Relaxed surfaces of Ni3SnPb2 (P-3m1)

Miller indices refer to the conventional cell with roughly a = 5.3 Å, c = 9.9 Å. A slab's termination, or an adsorbate's site, needn't be the most stable one. Unless it was free, the lattice is the bulk crystal's, which may come from another functional.

A (0001) slab (6 Ni, 4 Pb and 2 Sn atoms), relaxed in RPBE:
12
Lattice="5.3522 0 0 -2.6761 4.6352 0 0 0 21.5511" pbc="T T F"
Pb 0 0 7.268
Pb 2.676 1.545 7.331
Ni 1.308 0.755 9.685
Ni 4.045 0.755 9.685
Sn 0 3.09 9.659
Ni 2.676 3.125 9.685
Ni 0 1.51 11.866
Sn 2.676 1.545 11.892
Ni -1.368 3.88 11.866
Ni 1.368 3.88 11.866
Pb 0 3.09 14.22
Pb 0 0 14.283

A (0001) slab with H added as an adsorbate (1 H, 18 Ni, 12 Pb and 6 Sn atoms), relaxed in RPBE with the first 18 atoms held:
37
Lattice="0 9.2703 0 -8.0283 4.6352 0 0 0 21.5511" pbc="T T F"
Pb 0 0 6.018
Pb -2.676 4.635 6.018
Pb -5.352 9.27 6.018
Pb -2.676 1.545 6.081
Pb -5.352 6.18 6.081
Pb 0 6.18 6.081
Ni -1.308 0.755 8.435
Sn -5.352 3.09 8.409
Ni -2.676 3.125 8.435
Sn 0 3.09 8.409
Ni -6.721 5.39 8.435
Ni -3.984 5.39 8.435
Ni -1.368 5.39 8.435
Sn -2.676 7.725 8.409
Ni -5.352 7.76 8.435
Ni 0 7.76 8.435
Ni -6.66 10.025 8.435
Ni -4.045 10.025 8.435
Ni -6.714 3.89 10.624
Ni -3.979 3.87 10.624
Ni -2.664 6.147 10.624
Sn -5.34 6.173 10.64
Sn 0 6.194 10.64
Ni -4.05 8.505 10.624
Ni -1.314 8.525 10.624
Ni -5.364 10.781 10.624
Sn -2.689 10.808 10.64
Ni 0 1.5 10.656
Ni -1.377 3.885 10.656
Ni -6.653 8.519 10.661
H -0.002 3.089 11.163
Pb -0.001 0.024 13.033
Pb -5.353 3.091 12.969
Pb -2.656 4.622 13.033
Pb -2.675 7.724 12.969
Pb -5.369 9.26 13.036
Pb -8.026 7.727 13.502

A (0001) slab (18 Ni, 12 Pb and 6 Sn atoms), relaxed in RPBE with the first 18 atoms held:
36
Lattice="0 9.2703 0 -8.0283 4.6352 0 0 0 21.5511" pbc="T T F"
Pb 0 0 6.018
Pb -2.676 4.635 6.018
Pb -5.352 9.27 6.018
Pb -2.676 1.545 6.081
Pb -5.352 6.18 6.081
Pb 0 6.18 6.081
Ni -1.308 0.755 8.435
Sn -5.352 3.09 8.409
Ni -2.676 3.125 8.435
Sn 0 3.09 8.409
Ni -6.721 5.39 8.435
Ni -3.984 5.39 8.435
Ni -1.368 5.39 8.435
Sn -2.676 7.725 8.409
Ni -5.352 7.76 8.435
Ni 0 7.76 8.435
Ni -6.66 10.025 8.435
Ni -4.045 10.025 8.435
Sn -2.676 1.545 10.645
Ni 0 1.505 10.622
Ni -6.72 3.88 10.619
Ni -3.984 3.88 10.619
Ni -1.373 3.883 10.622
Ni -2.676 6.146 10.619
Sn -5.353 6.181 10.645
Sn 0 6.179 10.645
Ni -6.656 8.518 10.623
Ni -4.044 8.515 10.619
Ni -1.308 8.515 10.619
Ni -5.352 10.781 10.619
Pb -5.353 3.091 12.965
Pb 0.001 3.091 12.958
Pb -2.678 4.635 13.047
Pb -2.676 7.724 12.965
Pb -5.35 9.272 13.047
Pb -0.001 9.269 13.047
